Relaxed structures: Pb3Os on amorphous Al2O3

The learned potential PET-MAD made the oxide and the electrode by melting and quenching. DFT then relaxed the atoms toward forces of 0.1 eV/Å.

A periodic stack of oxide and electrode (Al58O87Os12Pb34), relaxed in r2SCAN:
191
Lattice="10.5 0 0 0 10.5 0 0 0 28.4539" pbc="T T T"
O 8.825 2.649 0.179
O 0.732 6.963 0.335
Al 1.512 3.31 0.366
O 8.751 8.584 0.418
O 8.962 6.058 0.5
O 6.338 6.964 0.47
Al 8.377 10.403 0.513
O 4.271 10.482 0.533
O 3.306 2.83 0.597
Al 4.633 1.623 0.698
O 0.128 4.252 1.089
Al 5.02 6.009 1.112
O 1.703 9.716 1.063
Al 7.359 8.045 1.349
O 0.925 1.774 1.4
O 3.412 6.626 1.424
O 6.88 9.667 1.566
Al 10.39 5.905 1.677
Al 9.085 2.602 1.934
O 8.503 0.903 2.029
O 5.756 1.733 2.067
O 7.762 3.743 2.492
O 5.723 5.296 2.522
Al 6.841 0.399 2.802
Al 1.94 9.8 2.774
O 1.065 6.513 2.902
Al 2.749 6.806 3.023
O 7.344 7.317 2.965
Al 7.616 5.457 3.098
Al 0.932 1.596 3.179
Al 6.347 2.927 3.218
O 9.357 5.79 3.292
O 2.626 0.813 3.428
O 10.133 2.793 3.383
O 0.344 10.348 3.493
O 2.693 8.459 3.695
O 3.301 5.5 4.048
O 6.028 9.747 4.118
O 7.117 1.615 4.186
Al 5.125 5.272 4.203
O 5.037 3.472 4.262
Al 0.074 6.458 4.384
Al 6.568 8.056 4.354
O 6.983 5.069 4.733
O 5.223 6.988 4.813
Al 10.464 3.379 5.018
O 1.324 2.262 5.062
Al 0.028 9.806 5.143
Al 2.555 1.052 5.202
O 0.386 8.025 5.184
O 0.75 5.018 5.295
Al 2.382 8.515 5.528
Al 5.277 10.364 5.65
Al 2.537 5.223 5.654
O 4.204 1.301 5.785
Al 7.739 1.661 5.834
O 7.555 8.134 5.802
O 1.681 10.127 5.838
O 9.154 0.08 5.941
O 8.947 3.087 5.881
Al 4.837 2.985 5.956
O 4.133 9.078 6.094
Al 7.665 4.356 6.231
O 2.804 6.916 6.249
O 3.645 4.157 6.423
O 6.528 2.984 6.522
Al 4.556 7.378 6.454
O 6.722 0.292 6.599
Al 7.977 9.553 6.805
O 8.218 5.623 7.21
Al 7.393 7.111 7.418
O 5.681 6.944 7.617
O 8.033 8.577 8.235
Pb 4.386 4.642 9.638
Pb 1.838 6.685 10.12
Pb 1.293 9.849 10.081
Pb 10.267 3.751 10.261
Pb 5.836 1.714 10.372
Pb 4.205 9.129 10.361
Pb 2.676 2.113 10.498
Pb 7.263 9.039 10.612
Pb 7.711 5.726 10.996
Pb 9.383 0.643 11.309
Os 2.05 4.492 11.802
Pb 9.843 7.836 12.103
Pb 4.519 6.461 12.301
Pb 7.959 3.081 12.558
Os 2.33 8.504 12.57
Os 10.214 5.124 12.806
Pb 4.512 3.339 12.893
Pb 3.961 0.158 13.333
Os 0.769 10.103 13.381
Os 1.826 6.318 13.479
Pb 1.287 2.479 13.885
Pb 7.054 9.813 14.072
Os 9.235 1.054 14.197
Pb 7.395 6.414 14.574
Os 9.242 4.184 14.915
Os 9.508 8.794 14.927
Os 10.362 6.552 15.042
Pb 6.829 2.565 15.631
Pb 2.168 8.381 15.662
Pb 2.432 4.835 15.838
Os 0.548 0.239 15.868
Os 9.801 2.414 16.417
Os 8.433 0.275 16.511
Pb 3.102 1.161 16.907
Pb 4.918 6.992 17.13
Pb 5.748 10.005 17.083
Pb 8.271 8.024 17.523
Pb 8.171 4.805 17.641
Pb 4.66 3.837 17.773
Pb 0.497 6.485 17.965
Pb 1.035 3.395 18.37
Pb 0.078 10.021 18.544
Pb 8.293 1.887 18.922
Pb 2.852 8.223 19.181
Pb 3.409 1.551 20.031
Pb 0.386 1.868 20.958
O 2.347 6.231 21.032
O 9.899 7.537 21.1
O 5.936 1.683 21.155
O 5.132 4.58 21.549
O 7.716 4.09 21.807
Al 0.835 6.818 21.751
O 6.977 7.063 21.785
Al 3.679 5.552 21.957
O 7.481 9.425 21.974
Al 6.692 0.456 22.135
Al 6.614 5.413 22.123
Al 8.551 7.993 22.052
Al 6.09 2.994 22.324
Al 9.437 3.994 22.36
O 0.189 5.317 22.627
Al 5.869 8.329 22.632
O 4.304 7.173 22.732
O 5.201 10.049 22.815
O 1.426 7.898 23.085
O 7.309 1.69 23.274
O 2.908 4.658 23.334
O 4.807 2.445 23.712
O 6.273 5.021 23.801
O 9.115 7.785 23.781
Al 4.457 0.623 23.97
O 9.325 3.599 24.029
Al 1.234 4.991 24.048
Al 2.934 7.399 24.026
O 6.463 7.946 24.239
Al 3.097 3.076 24.339
O 2.796 1.107 24.408
Al 8.302 2.35 24.57
Al 0.236 7.842 24.608
O 1.402 3.426 24.835
Al 5.851 6.355 24.76
O 1.463 6.495 24.986
O 3.224 8.975 24.974
Al 8.023 7.892 25.24
O 0.451 9.618 25.154
O 4.208 6.654 25.31
Al 2.076 10.292 25.369
O 5.34 0.655 25.521
O 9.601 1.545 25.533
Al 5.407 2.423 25.733
O 7.999 9.655 25.736
O 7.131 2.672 25.847
O 3.948 3.408 25.903
Al 0.156 2.987 26.01
O 7.065 6.526 26.095
Al 9.595 10.37 26.097
O 9.623 7.642 26.24
Al 4.186 8.119 26.248
Al 6.471 10.199 26.522
O 9.976 4.412 26.68
O 5.552 8.829 26.913
O 2.15 10.482 27.123
O 1.041 2.302 27.422
Al 3.889 3.842 27.635
Al 6.605 5.814 27.583
O 3.082 7.919 27.617
O 5.401 2.503 27.727
Al 7.273 2.546 27.677
O 7.257 0.687 27.775
O 9.898 0.036 27.853
O 7.389 4.345 27.872
O 2.343 4.785 27.962
O 4.914 5.253 27.977
Al 9.721 7.407 27.967
Al 9.177 4.382 28.18
Al 0.95 0.718 28.349
Al 2.344 6.486 28.34
Al 3.022 9.552 28.354

A periodic stack of oxide and electrode (Al58O87Os12Pb34), relaxed in r2SCAN:
191
Lattice="10.5 0 0 0 10.5 0 0 0 28.2202" pbc="T T T"
O 7.913 9.986 0.003
O 10.224 0.557 0.225
O 2.658 1.352 0.48
O 7.451 2.069 0.465
O 7.127 7.138 0.723
Al 2.452 7.538 0.935
O 2.469 9.377 0.886
Al 8.566 0.794 1.035
O 5.421 3.241 1.248
O 4.391 7.593 1.152
Al 0.593 9.529 1.153
Al 7.249 3.749 1.317
O 0.581 2.744 1.421
Al 1.696 4.232 1.481
O 2.527 5.926 1.722
Al 2.697 0.365 1.898
O 0.807 7.847 1.883
O 0.154 4.956 2.191
O 6.931 5.16 2.481
Al 7.485 6.816 2.468
O 8.937 0.223 2.611
O 1.131 0.052 2.662
Al 4.445 2.899 2.675
O 8.265 3.194 2.656
Al 10 3.371 2.67
O 2.935 3.796 2.846
O 3.983 1.139 2.949
Al 0.255 6.546 2.914
Al 4.769 7.788 2.853
O 9.043 6.917 3.313
O 6.47 8.067 3.253
Al 2.946 5.498 3.366
Al 10.258 0.549 3.683
O 4.403 6.337 3.822
O 3.917 9.031 3.784
O 10.338 2.309 4.061
O 5.452 3.357 4.071
Al 7.312 4.12 4.051
O 1.507 6.103 4.164
Al 4.485 0.149 4.312
O 6.207 0.036 4.802
O 9.247 4.689 4.754
Al 6.692 8.805 4.914
O 7.015 5.732 5.008
Al 8.726 6.404 5.107
O 7.717 2.767 5.291
O 10.129 10.252 5.264
Al 9.48 3.095 5.433
Al 5.367 6.192 5.399
O 8.152 8.185 5.57
O 2.991 2.587 5.696
Al 4.577 3.384 5.658
Al 3.638 8.577 5.655
O 5.333 7.954 5.766
O 10.255 7.038 5.914
O 3.637 10.353 5.877
Al 6.857 1.371 5.953
Al 1.355 6.242 5.963
O 4.562 4.971 6.249
Al 9.755 8.714 6.172
O 2.502 7.512 6.261
O 5.272 1.953 6.534
O 10.411 2.26 6.714
O 1.316 4.677 6.686
Al 9.749 0.59 6.932
Al 3.593 1.302 6.91
Al 1.613 2.995 6.885
O 8.018 0.667 6.966
O 10.129 9.538 7.67
O 2.382 1.851 8.002
Pb 8.291 5.84 8.713
Pb 5.464 6.894 9.389
Pb 2.988 8.794 9.408
Pb 6.292 10.224 9.441
Pb 7.787 2.852 9.693
Pb 4.774 3.815 9.766
Pb 2.137 5.596 9.814
Pb 10.394 8.158 9.869
Pb 0.767 2.398 10.515
Os 6.798 5.181 11.345
Pb 7.679 7.978 11.423
Pb 9.785 5.167 11.467
Pb 8.686 0.709 11.816
Pb 5.319 1.72 11.905
Pb 1.363 10.205 11.984
Pb 4.543 9.193 12.098
Pb 4.4 5.967 12.601
Os 7.468 3.321 12.752
Pb 2.518 3.498 12.868
Os 9.784 2.963 13.23
Pb 0.904 7.115 13.658
Pb 7.649 5.869 13.969
Pb 8.395 9.159 14.405
Os 3.898 8.109 14.595
Pb 3.174 0.622 14.651
Pb 5.306 3.713 14.81
Os 0.623 4.25 14.824
Os 0.537 10.024 14.764
Os 0.211 1.771 15.313
Pb 7.909 1.811 15.351
Os 5.462 6.665 15.539
Os 9.658 6.008 15.814
Pb 5.812 9.719 16.074
Pb 2.793 5.867 16.159
Os 2.321 8.904 16.29
Os 10.361 8.211 16.443
Os 7.571 7.358 16.648
Pb 2.355 2.837 16.917
Pb 6.906 4.622 17.416
Pb 9.886 3.71 17.526
Pb 0.61 0.294 17.857
Pb 8.382 9.418 18.309
Pb 5.101 7.234 18.356
Pb 3.688 10.132 18.366
Pb 1.705 7.437 18.695
Pb 9.232 6.469 18.908
Al 3.635 0.213 21.26
O 4.966 1.48 21.278
O 8.074 8.131 21.351
O 7.885 0.605 21.47
O 2.487 9.444 21.499
O 10.319 3.028 21.687
O 10.294 0.264 21.796
O 2.586 1.698 21.774
O 4.991 4.135 21.759
Al 9.263 1.697 21.98
Al 8.91 9.534 21.974
O 5.1 9.676 22.027
Al 6.229 0.583 22.079
Al 4.044 2.756 22.134
Al 1.363 2.817 22.43
Al 7.694 6.849 22.416
Al 1.058 9.687 22.367
O 5.863 6.855 22.48
O 7.628 5.001 22.735
O 10.383 8.421 22.71
O 2.55 4.067 22.804
Al 5.819 5.117 22.804
Al 4.985 8.278 23.045
O 8.7 2.227 23.641
O 6.422 1.1 23.735
O 8.532 9.785 23.732
Al 8.538 3.992 23.919
O 4.27 2.574 24.006
O 8.287 7.132 24.052
O 1.417 10.117 24.117
O 1.015 2.382 24.192
Al 3.547 4.162 24.232
O 3.561 8.225 24.162
Al 9.582 8.364 24.315
O 5.102 5.059 24.485
O 5.931 8.617 24.541
Al 8.043 0.764 24.61
O 9.953 4.598 24.811
Al 2.064 8.707 24.948
Al 0.763 0.915 25.113
Al 5.394 1.649 25.084
Al 0.866 3.724 25.317
O 0.588 7.798 25.262
Al 7.238 7.779 25.32
O 7.627 4.105 25.492
O 2.431 4.587 25.558
Al 4.511 9.085 25.566
O 4.341 0.365 25.687
O 9.645 0.505 25.703
O 6.924 0.776 26.062
Al 5.971 4.733 26.053
O 8.615 8.57 26.066
O 1.738 1.191 26.53
O 5.416 3.013 26.498
O 6.828 6.436 26.455
O 2.898 9.126 26.457
Al 9.12 4.297 26.555
O 0.011 3.196 26.837
Al 0.411 7.265 26.936
O 5.583 8.648 27.024
O 9.662 6.036 27.116
Al 9.357 9.889 27.102
Al 3.215 0.343 27.203
Al 2.923 5.202 27.193
O 4.658 5.657 27.261
Al 6.404 10.202 27.363
O 1.994 6.72 27.552
Al 8.059 6.296 27.741
O 0.013 8.712 27.833
Al 1.083 2.123 28.014
Al 5.475 7.138 27.99
O 5.061 0.586 28.124
Al 5.748 2.201 28.053
O 2.258 3.891 28.099
O 7.928 4.56 28.074

A periodic stack of oxide and electrode (Al58O87Os12Pb34), relaxed in r2SCAN:
191
Lattice="10.5 0 0 0 10.5 0 0 0 28.7022" pbc="T T T"
O 8.945 8.892 0.036
O 6.692 0.524 0.242
O 1.225 1.119 0.222
O 8.881 2.369 0.396
O 6.36 7.894 0.398
Al 7.091 6.33 0.593
Al 7.258 9.357 0.623
Al 10.03 7.64 0.714
Al 10.407 1.878 1.069
Al 2.735 1.846 1.222
Al 4.008 6.449 1.198
O 5.578 5.468 1.288
Al 2.542 9.141 1.446
Al 7.71 1.38 1.64
O 8.652 6.788 1.552
O 1.03 8.069 1.706
O 3.762 3.177 1.936
O 6.623 2.628 2.146
O 2.879 0.274 2.172
O 1.21 2.539 2.235
O 2.717 5.641 2.208
O 3.811 8.045 2.158
Al 5.455 3.864 2.265
O 7.5 10.055 2.283
O 9.482 1.234 2.47
Al 1.558 6.775 2.955
Al 8.783 6.399 3.24
Al 3.016 4.061 3.314
O 0.026 5.991 3.414
Al 0.218 1.804 3.572
O 4.722 4.588 3.769
O 7.817 5.068 3.762
Al 2.885 0.675 3.905
Al 7.385 9.367 3.867
Al 4.123 8.18 3.993
O 8.61 8.001 4.078
O 5.986 8.328 4.194
O 2.224 7.785 4.256
O 1.156 0.508 4.4
O 3.221 2.351 4.361
O 10.226 3.119 4.569
O 1.977 4.846 4.595
O 3.88 9.904 4.594
Al 0.188 4.837 4.831
O 7.385 0.134 5.181
Al 4.921 5.217 5.383
O 4.376 6.929 5.354
Al 7.84 4.774 5.483
O 5.925 2.848 5.558
O 9.349 5.853 5.735
Al 4.239 2.557 5.841
Al 9.12 7.643 5.751
Al 6.011 7.576 5.884
Al 1.757 7.868 5.987
O 0.068 8.6 5.977
Al 0.744 10.292 6.026
Al 7.19 1.83 6.146
O 6.473 5.771 6.062
O 8.356 3.217 6.301
Al 10.088 2.738 6.377
O 3.836 4.23 6.435
Al 2.208 4.891 6.427
Al 3.934 10.053 6.408
O 7.666 8.21 6.58
O 2.267 9.468 6.621
O 10.335 1.072 6.685
O 0.697 4.053 6.652
O 3.928 1.195 6.813
O 5.354 9.072 6.815
Al 6.979 9.856 6.805
O 1.902 6.485 6.943
O 7.126 0.859 7.605
Pb 10.055 2.998 9.681
Pb 2.179 1.332 9.819
Pb 9.398 10.406 9.781
Pb 0.285 5.999 10.025
Pb 7.529 4.811 10.337
Pb 6.757 1.782 10.576
Pb 1.506 8.873 10.682
Pb 4.172 3.675 10.81
Pb 8.116 8.012 11.163
Pb 5.1 6.495 11.833
Os 0.37 1.139 12.15
Pb 1.262 3.921 12.219
Os 8.938 2.902 12.361
Os 8.425 0.531 12.503
Pb 3.42 1.266 12.871
Os 10.259 9.284 12.939
Pb 5.811 9.463 12.98
Pb 9.87 6.381 13.249
Pb 7.171 4.928 13.644
Pb 2.642 8.087 13.784
Pb 3.702 4.765 14.141
Pb 6.45 1.923 14.227
Os 1.209 0.076 14.41
Os 8.456 9.827 14.75
Pb 9.99 2.758 15.061
Os 0.102 8.288 15.277
Os 3.871 10.177 15.476
Pb 2.705 2.282 15.854
Os 6.208 9.645 15.862
Pb 8.066 7.198 16
Pb 1.212 5.847 16.256
Pb 4.754 7.191 16.29
Os 10.272 0.097 16.387
Os 7.864 1.004 16.549
Os 2.107 9.219 16.695
Pb 7.359 3.835 16.893
Pb 4.262 4.425 17.736
Pb 5.337 1.395 17.841
Pb 10.417 8.178 18.341
Pb 1.738 0.799 18.498
Pb 9.721 4.943 18.599
Pb 4.323 9.189 18.613
Pb 7.668 9.362 18.668
Pb 9.203 1.771 18.852
Pb 2.679 6.704 19.182
Pb 6.863 6.133 19.268
O 0.211 9.461 21.418
Al 9 10.33 21.404
O 7.595 0.938 21.786
O 7.234 6.43 21.769
O 3.404 7.145 21.795
O 2.932 10.345 21.843
O 5.093 1.751 21.925
Al 8.678 2.464 21.85
O 7.381 3.733 21.915
O 1.822 2.153 22.025
O 5.591 9.184 22.023
O 9.946 1.203 22.077
O 4.236 4.334 22.056
Al 1.066 0.383 22.18
O 9.998 6.444 22.158
Al 3.765 8.795 22.248
O 9.778 3.823 22.292
Al 8.547 5.296 22.336
Al 3.415 1.516 22.362
Al 5.679 3.447 22.356
Al 10.137 8.143 22.434
O 8.46 8.888 22.392
Al 6.104 0.373 22.469
Al 6.915 7.987 22.456
Al 3.315 5.643 22.737
Al 0.919 3.456 22.869
O 1.618 5.096 23.163
Al 0.191 6.098 23.948
O 1.199 10.473 23.903
O 0.585 7.879 23.951
O 3.519 8.585 23.989
O 3.453 1.635 24.133
O 5.815 3.281 24.134
O 8.743 5.731 24.128
O 5.917 0.383 24.212
O 6.468 7.742 24.179
O 4.173 5.878 24.357
O 0.863 2.829 24.524
Al 4.739 7.521 24.791
Al 1.854 8.931 24.825
Al 1.903 1.235 24.952
Al 5.006 1.881 25
Al 7.577 6.627 25.14
Al 5.192 4.604 25.185
O 0.472 5.559 25.714
Al 6.046 9.959 25.784
O 6.314 5.707 25.853
O 4.277 3.351 26.029
O 2.493 10.231 25.976
Al 0.692 3.686 26.101
O 2.268 7.614 26.156
O 8.771 7.243 26.332
O 4.92 8.551 26.262
O 7.612 9.699 26.359
O 5.269 0.888 26.487
O 1.694 2.012 26.607
O 0.1 9.75 26.829
O 9.605 3.882 26.911
Al 9.054 8.99 26.909
Al 9.521 5.751 27.054
Al 3.08 2.999 27.211
Al 1.782 6.218 27.187
O 2.024 4.418 27.277
Al 3.441 8.377 27.258
Al 1.502 0.103 27.434
O 6.58 3.026 27.687
Al 5.647 1.638 28.027
Al 8.173 3.538 27.954
O 8.091 5.324 28.218
O 0.236 6.56 28.158
O 3.307 6.818 28.289
O 2.676 9.469 28.433
O 3.835 1.98 28.451

A periodic stack of oxide and electrode (Al58O87Os12Pb34), relaxed in r2SCAN:
191
Lattice="10.5 0 0 0 10.5 0 0 0 28.043" pbc="T T T"
O 8.88 5.344 0.027
O 8.216 10.334 0.261
O 8.03 2.436 0.494
Al 4.865 4.618 0.538
Al 7.614 6.522 0.674
O 5.292 2.855 0.777
O 5.848 6.015 0.798
O 3.135 4.78 1.007
O 4.547 0.196 1.137
O 3.715 7.984 1.13
O 0.619 5.879 1.338
Al 2.071 7.095 1.275
Al 2.9 9.658 1.3
Al 0.708 1.588 1.401
Al 6.87 2.661 1.737
O 6.969 8.022 1.672
Al 8.468 0.154 1.93
O 1.523 3.003 1.918
O 2.118 0.628 1.993
Al 5.267 7.506 1.973
O 1.435 8.64 2.035
O 8.362 6.154 2.343
O 9.826 1.228 2.442
O 6.945 0.955 2.527
Al 2.086 4.597 2.531
O 9.192 9.211 2.625
Al 5.333 0.227 2.727
Al 10.031 5.764 2.756
O 6.688 3.939 2.854
O 2.53 6.334 2.899
Al 8.167 7.845 2.997
Al 2.685 1.976 3.136
O 5.188 9.036 3.147
O 5.156 6.463 3.51
Al 0.389 8.685 3.522
O 3.245 3.655 3.574
O 4.267 1.225 3.726
O 0.532 4.673 3.702
O 9.874 7.193 3.9
Al 6.404 5.201 3.996
Al 10.287 1.109 4.126
O 1.44 1.637 4.38
Al 3.337 6.795 4.391
O 7.443 7.901 4.654
O 10.44 9.954 4.713
Al 5.796 8.635 4.777
O 1.774 8.041 4.883
O 8.958 1.722 5.102
Al 3.829 4.024 5.202
O 7.803 5.339 5.246
O 5.995 10.343 5.313
O 5.469 4.548 5.386
Al 0.984 4.733 5.415
Al 4.659 1.196 5.53
O 2.706 5.402 5.462
Al 8.878 6.809 5.504
O 4.269 7.992 5.471
Al 7.401 0.914 5.827
O 6.221 2.195 5.973
O 3.168 0.173 6.096
Al 1.91 1.637 6.13
O 3.493 2.552 6.072
Al 2.901 8.953 6.095
O 10.491 5.948 6.163
O 0.808 3.24 6.311
Al 6.958 3.894 6.339
Al 9.821 9.961 6.437
Al 0.81 7.475 6.452
O 9.687 8.193 6.512
Al 9.772 2.375 6.657
O 0.378 0.885 6.896
O 8.295 0.034 6.98
O 8.407 3.279 7.193
O 1.962 8.316 7.416
Pb 6.51 8.247 8.578
Pb 5.709 5.189 8.726
Pb 5.05 2.029 9.176
Pb 3.692 9.445 9.447
Pb 8.093 3.187 9.897
Pb 8.606 6.428 10.333
Pb 0.74 2.278 10.465
Pb 1.563 5.544 10.563
Pb 6.684 0.001 10.878
Pb 4.301 4.246 11.358
Pb 5.764 7.023 11.624
Pb 3.344 1.2 11.899
Pb 2.737 8.253 12.044
Pb 9.599 0.362 12.351
Pb 9.744 4.471 12.53
Os 1.959 3.527 12.825
Pb 7.105 2.468 13.057
Pb 10.342 7.76 13.081
Os 5.019 9.826 13.133
Pb 7.506 8.661 13.902
Pb 2.385 5.758 14.266
Os 4.487 7.796 14.366
Pb 0.383 2.341 14.708
Pb 6.246 5.482 14.677
Os 5.835 0.694 14.831
Pb 3.962 2.83 14.828
Os 8.5 0.778 14.998
Pb 1.838 9.961 15.081
Pb 9.498 5.093 15.647
Os 0.524 7.54 15.968
Os 3.002 7.524 16.358
Os 4.354 9.76 16.419
Os 8.395 7.603 16.457
Os 9.75 9.702 16.457
Os 5.84 7.57 16.554
Os 7.035 9.825 16.607
Pb 7.256 2.571 16.778
Pb 4.327 5.041 17.353
Pb 2.872 1.628 17.529
Pb 10.164 1.884 17.735
Pb 1.219 5.572 17.86
Pb 7.518 5.651 18.26
Pb 1.56 9.312 18.287
Pb 5.693 0.606 18.714
Pb 4.469 8.071 18.913
Pb 8.625 9.202 18.952
O 9.512 5.7 20.488
O 0.116 0.275 21.028
Al 10.236 6.951 21.457
O 1.276 7.913 21.486
O 3.018 10.422 21.535
O 7.884 1.441 21.606
Al 9.077 4.438 21.592
Al 1.362 9.731 21.552
O 10.212 3.057 21.815
Al 9.569 1.32 21.876
O 7.372 4.124 21.87
O 4.996 2.576 21.989
Al 3.608 1.434 22.134
Al 6.746 2.516 22.283
O 9.127 7.923 22.327
O 2.621 2.923 22.413
O 0.866 5.609 22.381
O 6.329 6.971 22.361
Al 1.128 3.798 22.602
O 3.467 5.534 22.804
Al 2.177 6.865 22.77
O 3.63 7.967 22.937
Al 4.164 3.897 22.989
Al 7.583 8.115 23.071
Al 7.253 5.552 23.154
O 9.026 5.23 23.254
Al 4.826 6.664 23.336
O 1.461 9.873 23.375
Al 3.236 9.576 23.526
O 5.694 4.823 23.631
O 7.055 9.633 23.615
O 4.075 0.639 23.718
O 9.523 0.796 23.655
O 6.667 1.883 24.056
Al 7.83 0.512 24.227
Al 10.49 5.694 24.225
O 0.765 4.026 24.303
O 1.266 7.03 24.43
Al 0.415 0.147 24.515
O 7.529 6.964 24.465
O 4.286 3.236 24.7
Al 5.035 1.651 24.787
O 4.925 6.559 25.19
O 3.183 8.977 25.278
O 1.102 1.551 25.421
Al 5.152 4.738 25.441
Al 0.364 3.148 25.747
Al 1.634 8.112 25.848
O 9.823 5.607 25.862
Al 6.533 7.06 25.91
O 8.105 0.263 25.983
O 0.651 9.63 25.957
O 9.151 2.935 26.199
O 6.789 5.025 26.193
O 4.882 0.857 26.398
Al 8.461 4.593 26.522
O 5.834 8.836 26.512
Al 4.263 9.61 26.497
Al 1.509 0.582 26.896
O 4.209 4.416 26.928
Al 7.495 9.359 27.048
O 1.049 4.165 27.08
O 7.767 7.576 27.195
Al 8.768 1.414 27.327
O 1.427 7.114 27.371
Al 0.15 5.745 27.544
O 2.754 2.048 27.583
Al 2.651 3.817 27.613
O 2.76 9.937 27.553
O 0.106 1.168 27.857
Al 4.398 1.525 28.009

A periodic stack of oxide and electrode (Al58O87Os12Pb34), relaxed in r2SCAN:
191
Lattice="10.5 0 0 0 10.5 0 0 0 27.575" pbc="T T T"
O 7.401 8.263 0.101
Al 9.747 3.183 0.368
O 1.768 5.787 0.47
O 6.799 5.52 0.666
Al 0.118 6.212 0.653
O 1.031 3.062 0.996
O 4.119 1.585 1.147
O 3.98 4.47 1.14
O 8.935 1.753 1.165
O 6.382 3.038 1.302
O 9.7 4.786 1.295
O 6.531 0.077 1.422
O 2.308 9.453 1.351
Al 9.808 0.21 1.523
Al 4.744 10.287 1.465
Al 7.272 1.608 1.75
Al 7.1 8.871 1.766
Al 4.723 3.037 1.945
Al 2.672 5.413 1.899
O 0.128 7.54 1.891
O 5.319 8.513 1.949
O 0.71 0.898 2.253
O 8.816 9.463 2.338
Al 6.821 5.752 2.428
Al 1.662 8.213 2.424
O 2.933 7.038 2.639
Al 1.185 2.735 2.744
O 7.618 7.324 2.65
Al 2.255 0.223 2.873
Al 9.406 4.566 3.039
Al 9.272 7.748 3.146
O 1.963 4.492 3.248
Al 4.571 7.511 3.204
O 4.029 10.432 3.153
O 7.686 4.442 3.252
O 5.321 5.912 3.323
O 7.295 1.719 3.464
O 5.14 3.282 3.64
O 2.38 1.839 3.681
O 10.185 3.12 3.661
O 9.717 6.062 3.765
O 1.417 9.354 3.788
Al 6.929 3.269 4.381
O 4.635 8.403 4.722
Al 4.678 4.63 4.753
Al 4.702 10.183 4.799
O 9.505 0.453 4.884
Al 7.747 0.821 4.914
O 9.685 8.179 4.861
Al 2.142 5.013 5.067
Al 0.161 9.604 5.107
Al 9.919 2.206 5.207
O 3.606 6.031 5.213
O 6.297 0.051 5.321
Al 2.562 2.06 5.426
O 3.25 3.663 5.54
Al 9.84 6.444 5.505
O 8.191 2.497 5.571
O 6.195 4.362 5.64
O 3.41 0.505 5.86
O 0.852 5.721 5.891
O 0.927 2.234 6.031
Al 4.332 7.375 6.163
O 8.519 5.904 6.431
O 0.911 9.774 6.634
Al 6.897 5.573 6.738
O 5.714 6.761 6.95
Al 2.571 9.885 7.037
O 3.34 8.383 7.127
Pb 0.169 7.628 8.425
Pb 0.712 1.85 8.91
Pb 5.045 0.259 9.24
Pb 3.461 6.526 9.418
Pb 6.505 4.325 9.474
Pb 3.447 3.291 9.603
Pb 10.382 4.784 10.213
Pb 2.145 9.775 10.222
Pb 8.445 1.718 10.465
Pb 8.803 8.96 10.505
Pb 5.946 8.044 10.631
Os 1.121 7.275 11.035
Os 5.712 2.246 11.196
Os 2.285 5.069 11.786
Os 4.908 5.221 11.78
Os 6.724 0.031 11.937
Pb 1.197 2.129 12.293
Pb 7.673 5.779 12.355
Os 3.886 3.025 12.579
Pb 4.064 0.112 12.819
Pb 3.45 7.493 12.79
Os 10.444 5.809 12.889
Pb -0.001 8.736 13.168
Pb 6.663 2.847 13.836
Os 1.726 4.475 14.117
Os 6.952 0.055 14.249
Pb 4.419 5.199 14.806
Os 3.659 2.418 14.905
Pb 9.398 0.929 15.019
Pb 7.978 8.116 15.147
Os 1.251 2.328 15.174
Pb 9.448 4.319 15.225
Pb 1.099 6.812 15.533
Os 5.026 0.509 15.604
Pb 2.218 10.156 15.931
Pb 4.9 8.328 16.573
Pb 6.854 5.94 17.235
Pb 5.269 3.052 17.382
Pb 2.272 4.28 17.566
Pb 7.163 10.409 17.615
Pb 9.898 8.921 17.688
Pb 8.444 2.768 17.905
Pb 0.82 1.562 17.958
Pb 9.779 5.673 18.291
Pb 2.386 7.738 18.431
Pb 4.043 0.399 18.493
O 2.267 3.733 20.426
O 3.578 8.253 20.467
O 6.836 4.809 20.936
Al 8.465 4.21 20.99
Al 5.084 8.988 20.994
O 6.64 9.948 20.977
O 9.23 8.165 21.129
O 6.128 7.495 21.158
O 7.967 2.4 21.265
Al 1.354 2.546 21.299
Al 2.245 5.229 21.277
O 1.428 6.811 21.346
O 10.243 3.401 21.401
Al 7.607 8.486 21.507
O 0.361 1.017 21.617
Al 5.688 5.835 21.657
Al 6.912 1.04 21.793
O 3.872 5.688 21.901
Al 10.247 7.079 21.987
O 9.347 5.516 22.09
Al 2.877 8 22.076
Al 9.4 1.85 22.207
O 5.43 1.454 22.539
O 2.438 1.759 22.646
O 4.386 9.261 22.609
O 1.718 9.198 22.66
O 8.373 0.449 22.764
Al 1.327 0.359 22.927
O 1.641 4.662 22.951
Al 10.362 4.417 23.118
O 7.457 8.405 23.283
Al 4.037 2.014 23.386
O 5.989 5.784 23.481
O 9.874 2.759 23.7
Al 3.164 5.267 23.692
O 4.308 3.73 23.783
O 2.814 7.215 23.753
O 10.492 7.359 23.814
Al 6.461 7.323 24.232
Al 4.952 9.91 24.162
Al 8.19 9.881 24.199
Al 1.323 8.489 24.285
Al 5.906 4.237 24.418
O 7.285 3.104 24.48
O 0.624 10.347 24.505
O 9.652 5.012 24.745
O 6.551 10.458 24.658
O 4.064 0.871 24.819
O 5.079 8.224 24.895
Al 9.299 6.758 25.121
Al 9.079 3.343 25.189
Al 7.056 1.505 25.316
O 8.963 8.724 25.286
O 8.728 0.932 25.423
O 3.158 5.538 25.437
Al 3.634 7.305 25.55
O 7.415 6.636 25.55
O 2.271 8.503 25.904
Al 10.429 0.632 25.987
O 5.598 4.504 26.15
O 0.055 2.561 26.328
O 6.036 1.989 26.61
O 3.289 3.001 26.579
Al 4.351 1.449 26.708
O 1.667 0.718 26.791
O 8.379 3.599 26.84
Al 3.943 4.839 26.869
O 9.847 7.003 26.866
O 4.63 6.743 26.994
Al 8.998 8.594 27.002
Al 1.722 2.455 27.082
Al 6.424 6.827 27.094
Al 2.529 9.732 27.183
O 4.231 10.175 27.244
Al 6.716 3.839 27.351
O 9.945 10.023 27.446
